Relaxed crystal structures

ZrFe3Ge2 (Pnma), relaxed in r2SCAN:
{"group": "Pnma", "cell": {"a": 6.286, "b": 3.987, "c": 13.878}, "sites": [["Zr", "4c", 0.3872, 0.75, 0.3022], ["Fe", "4c", 0.3185, 0.75, 0.0966], ["Fe", "4c", 0.5538, 0.75, 0.5484], ["Fe", "4c", 0.4411, 0.75, 0.8721], ["Ge", "4c", 0.1869, 0.25, 0.1962], ["Ge", "4c", 0.3128, 0.25, 0.9769]]}

HoFe3Ge2 (Pnma), relaxed in r2SCAN:
{"group": "Pnma", "cell": {"a": 6.443, "b": 4.066, "c": 14.18}, "sites": [["Ho", "4c", 0.3985, 0.75, 0.3004], ["Fe", "4c", 0.3369, 0.75, 0.0877], ["Fe", "4c", 0.56, 0.75, 0.5438], ["Fe", "4c", 0.4299, 0.75, 0.88], ["Ge", "4c", 0.2041, 0.25, 0.1827], ["Ge", "4c", 0.3027, 0.25, 0.9774]]}

Gd3CoGe2 (Pnma), relaxed in r2SCAN:
{"group": "Pnma", "cell": {"a": 11.653, "b": 4.217, "c": 11.195}, "sites": [["Gd", "4c", 0.0525, 0.25, 0.13], ["Gd", "4c", 0.2222, 0.25, 0.8009], ["Gd", "4c", 0.3782, 0.25, 0.0616], ["Co", "4c", 0.1294, 0.25, 0.3761], ["Ge", "4c", 0.307, 0.25, 0.4976], ["Ge", "4c", 0.4807, 0.25, 0.8174]]}
